Relaxed point defects in CuCd2AlTe4 (I-42m)

Each is one defect in a periodic cell, named by the atoms that it adds and removes. Nearby atoms may have rearranged, and its site needn't be the most stable one. Unless it was free, the lattice is the bulk crystal's, which may come from another functional.

One Te vacancy (Al8Cd16Cu8Te31), relaxed in r2SCAN+rVV10:
63
Lattice="-12.4667 0 0 0 -12.4667 0 18.7001 18.7001 12.6044" pbc="T T T"
Cu -0.031 -6.294 0.045
Cu -6.238 -6.238 0.018
Al -3.16 -3.16 0.014
Cu -6.294 -0.031 0.045
Al -3.092 -9.369 0.065
Al -9.369 -3.092 0.065
Al -9.423 -9.423 0.295
Te 1.529 -4.71 1.434
Te -4.71 1.529 1.434
Te -1.378 -7.963 1.51
Te -7.765 -7.765 1.486
Te -4.72 -4.72 1.474
Te -1.626 -1.626 1.516
Te -7.963 -1.378 1.51
Cd 2.691 0.62 2.729
Cd 0.62 2.691 2.729
Cd -3.011 -6.293 3.133
Cd -6.293 -3.011 3.133
Cd 3.115 -6.21 3.222
Cd 0.093 -3.097 3.224
Cd -3.097 0.093 3.224
Cd -6.21 3.115 3.222
Te 1.68 -1.374 4.746
Te -1.374 1.68 4.746
Te 4.587 1.545 4.816
Te 1.545 4.587 4.816
Te -1.553 -4.646 4.891
Te 4.668 -4.609 4.913
Te -4.646 -1.553 4.891
Te -4.609 4.668 4.913
Cu -3.096 -3.096 6.304
Cu 3.084 -3.017 6.255
Al 0.022 0.022 6.257
Al 6.2 0.02 6.265
Cu -3.017 3.084 6.255
Cu 3.125 3.125 6.265
Al 0.02 6.2 6.265
Al 6.246 6.246 6.305
Te 1.588 1.588 7.721
Te 7.851 1.558 7.684
Te 4.656 4.656 7.709
Te 10.91 4.662 7.736
Te 7.829 7.829 7.719
Te 1.558 7.851 7.684
Te 4.662 10.91 7.736
Te 10.913 10.913 7.717
Cd 6.234 3.083 9.429
Cd 3.083 6.234 9.429
Cd 12.471 3.096 9.474
Cd 9.373 6.266 9.464
Cd 12.431 9.339 9.507
Cd 6.266 9.373 9.464
Cd 9.339 12.431 9.507
Cd 3.096 12.471 9.474
Te 7.776 4.69 11.181
Te 13.982 4.7 11.221
Te 4.69 7.776 11.181
Te 14.021 10.904 11.239
Te 4.7 13.982 11.221
Te 10.904 14.021 11.239
Te 10.846 7.795 11.314
Te 7.795 10.846 11.314
Cu 5.839 5.839 12.318
